Relaxed structures from a DFT study of Zn at the (10-12)[1-210] symmetric tilt grain boundary in hcp Ru

They can include metastable forms and reference structures, such as a clean host or a free molecule. Learned potentials proposed many of the starting structures, and made any amorphous part.

A slab (127 Ru and 1 Zn atoms), relaxed in r2SCAN with the first 24 atoms held:
128
Lattice="5.4082 6.3328 0 -5.4082 6.3328 0 0 0 37.48" pbc="T T F"
Ru -1.355 2.979 18.369
Ru 1.349 2.979 18.369
Ru -1.355 9.312 18.369
Ru 1.349 9.312 18.369
Ru -4.059 5.704 19.002
Ru -1.355 5.704 19.002
Ru 1.349 5.704 19.002
Ru 4.053 5.704 19.002
Ru -0.003 1.263 20.306
Ru -2.707 3.853 20.322
Ru -0.003 3.853 20.322
Ru 2.701 3.853 20.322
Ru -2.707 7.596 20.306
Ru -0.003 7.596 20.306
Ru 2.701 7.596 20.306
Ru -0.003 10.186 20.322
Ru -4.059 5.711 21.623
Ru -1.355 5.711 21.623
Ru 1.349 5.712 21.623
Ru 4.053 5.711 21.623
Ru -1.355 2.977 22.276
Ru 1.349 2.977 22.276
Ru -1.355 9.31 22.276
Ru 1.349 9.31 22.276
Ru -4.054 6.776 6.492
Ru -1.349 6.776 6.492
Ru 1.355 6.776 6.492
Ru 4.059 6.776 6.492
Ru 0.004 2.43 7.446
Ru -2.7 8.763 7.446
Ru 0.004 8.763 7.446
Ru 2.708 8.763 7.446
Ru -2.701 5.077 7.915
Ru 0.003 5.077 7.915
Ru 2.707 5.077 7.915
Ru 0.003 11.41 7.915
Ru -4.054 7.063 8.951
Ru -1.349 7.063 8.951
Ru 1.355 7.063 8.951
Ru 4.059 7.063 8.951
Ru -1.349 3.327 9.515
Ru 1.355 3.327 9.515
Ru -1.349 9.66 9.515
Ru 1.355 9.66 9.515
Ru -2.702 5.322 10.546
Ru 0.002 5.322 10.546
Ru 2.707 5.322 10.546
Ru 0.002 11.654 10.546
Ru 0.002 1.591 11.075
Ru -2.702 7.924 11.075
Ru 0.002 7.924 11.075
Ru 2.707 7.924 11.075
Ru -1.351 3.608 12.14
Ru 1.353 3.608 12.14
Ru -1.351 9.941 12.14
Ru 1.353 9.941 12.14
Ru -4.055 6.191 12.645
Ru -1.351 6.191 12.645
Ru 1.353 6.191 12.645
Ru 4.057 6.191 12.645
Ru 0 1.868 13.7
Ru -2.704 8.201 13.7
Ru 0 8.201 13.7
Ru 2.704 8.201 13.7
Ru -2.704 4.463 14.235
Ru 0 4.463 14.235
Ru 2.704 4.463 14.235
Ru 0 10.796 14.235
Ru -4.057 6.479 15.286
Ru -1.353 6.479 15.286
Ru 1.351 6.479 15.286
Ru 4.055 6.48 15.286
Ru -1.353 2.736 15.786
Ru 1.351 2.736 15.786
Ru -1.353 9.069 15.787
Ru 1.351 9.069 15.786
Ru -2.705 4.728 16.862
Ru -0.001 4.728 16.863
Ru 2.703 4.728 16.862
Ru -0.001 11.061 16.862
Ru -0.002 0.98 17.398
Ru -2.706 7.312 17.398
Ru -0.002 7.312 17.398
Ru 2.702 7.313 17.398
Ru -0.004 0.982 23.229
Ru -2.707 7.314 23.236
Ru -0.003 7.314 23.235
Ru 2.702 7.315 23.229
Ru -2.705 4.735 23.762
Ru -0.002 4.735 23.762
Ru 2.701 4.733 23.761
Ru -0.001 11.066 23.761
Ru -1.354 2.742 24.862
Ru 1.348 2.744 24.858
Ru -1.354 9.075 24.86
Ru 1.352 9.077 24.858
Ru -4.06 6.483 25.341
Ru -1.354 6.485 25.331
Ru 1.351 6.483 25.34
Ru 4.054 6.495 25.341
Ru -2.711 4.467 26.392
Ru 0.002 4.467 26.392
Ru 2.702 4.472 26.388
Ru -0.003 10.805 26.388
Ru -0.004 1.859 26.941
Ru -2.705 8.201 26.947
Ru -0.001 8.201 26.947
Ru 2.706 8.192 26.942
Ru -4.042 6.22 27.982
Ru -1.354 6.212 27.965
Ru 1.336 6.219 27.981
Ru 4.055 6.196 27.982
Ru -1.355 3.601 28.52
Ru 1.358 3.619 28.517
Ru -1.354 9.987 28.494
Ru 1.341 9.952 28.517
Ru -2.71 7.922 29.55
Ru -0.003 1.625 29.577
Ru 0.001 7.922 29.55
Ru 2.701 7.957 29.577
Ru -2.689 5.303 30.032
Ru -0.014 5.303 30.03
Ru 2.688 5.345 30.015
Ru 0.016 11.677 30.015
Ru -1.353 3.326 30.975
Ru 1.333 3.329 30.982
Ru 1.369 9.663 30.982
Zn -1.353 9.629 31.127

A slab (127 Ru and 1 Zn atoms), relaxed in r2SCAN with the first 24 atoms held:
128
Lattice="5.4082 6.3328 0 -5.4082 6.3328 0 0 0 37.48" pbc="T T F"
Ru -1.355 2.979 18.369
Ru 1.349 2.979 18.369
Ru -1.355 9.312 18.369
Ru 1.349 9.312 18.369
Ru -4.059 5.704 19.002
Ru -1.355 5.704 19.002
Ru 1.349 5.704 19.002
Ru 4.053 5.704 19.002
Ru -0.003 1.263 20.306
Ru -2.707 3.853 20.322
Ru -0.003 3.853 20.322
Ru 2.701 3.853 20.322
Ru -2.707 7.596 20.306
Ru -0.003 7.596 20.306
Ru 2.701 7.596 20.306
Ru -0.003 10.186 20.322
Ru -4.059 5.711 21.623
Ru -1.355 5.711 21.623
Ru 1.349 5.712 21.623
Ru 4.053 5.711 21.623
Ru -1.355 2.977 22.276
Ru 1.349 2.977 22.276
Ru -1.355 9.31 22.276
Ru 1.349 9.31 22.276
Ru -4.081 6.756 6.5
Ru -1.321 6.754 6.5
Ru 1.338 6.782 6.484
Ru 4.077 6.781 6.483
Zn -2.702 8.846 7.291
Ru -0.02 2.438 7.448
Ru 0.023 8.77 7.448
Ru 2.706 8.756 7.456
Ru -2.702 5.074 7.94
Ru -0.007 5.073 7.898
Ru 2.706 5.111 7.95
Ru 0.012 11.406 7.897
Ru 1.339 7.068 8.946
Ru 4.071 7.068 8.946
Ru -4.06 7.04 8.981
Ru -1.346 7.04 8.981
Ru -1.36 3.332 9.522
Ru 1.376 3.328 9.519
Ru -1.373 9.661 9.52
Ru 1.363 9.664 9.522
Ru -0.004 5.334 10.538
Ru 2.705 5.314 10.537
Ru 0.005 11.667 10.537
Ru -2.703 5.328 10.553
Ru 0 1.591 11.075
Ru -2.703 7.925 11.066
Ru 0 7.924 11.075
Ru 2.705 7.923 11.079
Ru -1.349 3.608 12.146
Ru 1.348 3.609 12.134
Ru -1.348 9.942 12.135
Ru 1.348 9.94 12.146
Ru 1.35 6.191 12.644
Ru 4.058 6.191 12.644
Ru -4.058 6.191 12.653
Ru -1.35 6.192 12.653
Ru -0.002 1.871 13.702
Ru -2.705 8.197 13.695
Ru 0 8.204 13.702
Ru 2.703 8.198 13.696
Ru -2.705 4.467 14.239
Ru 0.001 4.464 14.236
Ru 2.703 4.457 14.224
Ru -0.003 10.797 14.236
Ru -4.057 6.481 15.287
Ru -1.354 6.481 15.287
Ru 1.352 6.482 15.289
Ru 4.053 6.482 15.288
Ru -1.354 2.737 15.789
Ru 1.351 2.737 15.786
Ru -1.354 9.07 15.786
Ru 1.351 9.07 15.789
Ru -2.706 4.725 16.862
Ru -0.001 4.728 16.863
Ru 2.703 4.728 16.86
Ru -0.002 11.061 16.863
Ru -0.002 0.979 17.397
Ru -2.706 7.312 17.399
Ru -0.003 7.312 17.397
Ru 2.702 7.311 17.396
Ru -0.003 0.98 23.232
Ru -2.707 7.313 23.232
Ru -0.003 7.313 23.232
Ru 2.701 7.313 23.231
Ru -2.706 4.73 23.766
Ru -0.002 4.73 23.766
Ru 2.702 4.73 23.767
Ru -0.002 11.063 23.766
Ru -1.354 2.742 24.86
Ru 1.35 2.742 24.86
Ru -1.354 9.075 24.86
Ru 1.35 9.075 24.86
Ru -4.058 6.49 25.33
Ru -1.354 6.49 25.33
Ru 1.35 6.49 25.33
Ru 4.054 6.49 25.33
Ru -2.706 4.472 26.396
Ru -0.002 4.472 26.396
Ru 2.702 4.472 26.396
Ru -0.002 10.805 26.396
Ru -0.002 1.861 26.943
Ru -2.706 8.193 26.943
Ru -0.001 8.193 26.943
Ru 2.703 8.193 26.943
Ru -4.057 6.204 27.969
Ru -1.353 6.204 27.969
Ru 1.351 6.204 27.968
Ru 4.056 6.204 27.968
Ru -1.354 3.608 28.525
Ru 1.35 3.608 28.525
Ru -1.354 9.941 28.525
Ru 1.35 9.941 28.525
Ru -0.001 1.622 29.576
Ru -2.706 7.954 29.576
Ru -0.002 7.954 29.576
Ru 2.703 7.954 29.576
Ru -2.705 5.313 30.031
Ru 0 5.313 30.031
Ru 2.704 5.313 30.031
Ru 0 11.645 30.031
Ru -1.354 3.325 30.985
Ru 1.351 3.325 30.985
Ru -1.354 9.658 30.985
Ru 1.351 9.658 30.985

A slab (128 Ru and 1 Zn atoms), relaxed in r2SCAN with the first 24 atoms held:
129
Lattice="5.4082 6.3328 0 -5.4082 6.3328 0 0 0 37.48" pbc="T T F"
Ru -1.355 2.979 18.369
Ru 1.349 2.979 18.369
Ru -1.355 9.312 18.369
Ru 1.349 9.312 18.369
Ru -4.059 5.704 19.002
Ru -1.355 5.704 19.002
Ru 1.349 5.704 19.002
Ru 4.053 5.704 19.002
Ru -0.003 1.263 20.306
Ru -2.707 3.853 20.322
Ru -0.003 3.853 20.322
Ru 2.701 3.853 20.322
Ru -2.707 7.596 20.306
Ru -0.003 7.596 20.306
Ru 2.701 7.596 20.306
Ru -0.003 10.186 20.322
Ru -4.059 5.711 21.623
Ru -1.355 5.711 21.623
Ru 1.349 5.712 21.623
Ru 4.053 5.711 21.623
Ru -1.355 2.977 22.276
Ru 1.349 2.977 22.276
Ru -1.355 9.31 22.276
Ru 1.349 9.31 22.276
Ru -4.06 6.786 6.495
Ru -1.355 6.786 6.495
Ru 1.349 6.786 6.495
Ru 4.053 6.786 6.495
Ru -0.001 2.44 7.45
Ru -2.705 8.773 7.45
Ru -0.001 8.773 7.45
Ru 2.703 8.773 7.45
Ru -2.706 5.087 7.918
Ru -0.002 5.087 7.918
Ru 2.702 5.087 7.918
Ru -0.002 11.419 7.918
Ru -4.059 7.072 8.954
Ru -1.354 7.072 8.954
Ru 1.35 7.072 8.954
Ru 4.054 7.072 8.954
Ru -1.354 3.336 9.518
Ru 1.35 3.336 9.518
Ru -1.354 9.669 9.518
Ru 1.35 9.669 9.518
Ru -2.706 5.33 10.548
Ru -0.002 5.33 10.548
Ru 2.702 5.33 10.548
Ru -0.002 11.663 10.548
Ru -0.002 1.599 11.077
Ru -2.706 7.932 11.077
Ru -0.002 7.932 11.077
Ru 2.702 7.932 11.077
Ru -1.355 3.616 12.143
Ru 1.35 3.616 12.143
Ru -1.354 9.949 12.143
Ru 1.35 9.949 12.143
Ru -4.059 6.198 12.647
Ru -1.355 6.198 12.647
Ru 1.35 6.198 12.647
Ru 4.054 6.198 12.647
Ru -0.003 1.874 13.702
Ru -2.707 8.207 13.702
Ru -0.003 8.207 13.702
Ru 2.701 8.207 13.702
Ru -2.707 4.469 14.236
Ru -0.003 4.469 14.236
Ru 2.702 4.469 14.236
Ru -0.003 10.801 14.236
Ru -4.059 6.484 15.287
Ru -1.355 6.484 15.287
Ru 1.349 6.484 15.287
Ru 4.053 6.484 15.287
Ru -1.355 2.74 15.787
Ru 1.349 2.74 15.788
Ru -1.355 9.073 15.787
Ru 1.349 9.073 15.787
Ru -2.706 4.73 16.863
Ru -0.002 4.73 16.863
Ru 2.702 4.73 16.863
Ru -0.002 11.063 16.863
Ru -0.003 0.981 17.399
Ru -2.707 7.314 17.399
Ru -0.003 7.314 17.399
Ru 2.701 7.314 17.399
Ru -0.003 0.98 23.233
Ru -2.708 7.313 23.233
Ru -0.004 7.314 23.232
Ru 2.702 7.314 23.231
Ru -2.706 4.731 23.767
Ru -0.002 4.731 23.764
Ru 2.702 4.731 23.764
Ru -0.003 11.064 23.767
Ru -1.356 2.744 24.858
Ru 1.35 2.745 24.857
Ru -1.353 9.077 24.858
Ru 1.35 9.074 24.857
Ru -4.058 6.49 25.334
Ru -1.353 6.49 25.333
Ru 1.35 6.489 25.333
Ru 4.051 6.49 25.333
Ru -2.709 4.469 26.404
Ru 0.001 4.467 26.398
Ru 2.698 4.467 26.399
Ru 0 10.802 26.404
Ru -0.005 1.86 26.931
Ru -2.703 8.193 26.931
Ru 0 8.197 26.94
Ru 2.7 8.197 26.94
Ru -4.058 6.205 27.965
Ru -1.357 6.201 27.971
Ru 1.351 6.202 27.97
Ru 4.058 6.202 27.971
Ru -1.355 3.611 28.517
Ru 1.349 3.615 28.539
Ru -1.353 9.944 28.517
Ru 1.35 9.946 28.539
Ru -0.039 1.629 29.56
Ru -2.67 7.963 29.559
Ru 0.003 7.956 29.578
Ru 2.696 7.957 29.577
Ru 0.006 5.321 30.037
Ru 2.697 5.322 30.037
Ru -2.701 5.299 30.051
Ru -0.005 11.631 30.052
Ru -1.348 3.329 30.993
Ru 1.351 3.319 31.006
Ru 1.35 9.643 31.002
Ru -1.358 9.661 30.993
Zn -4.056 6.991 31.52
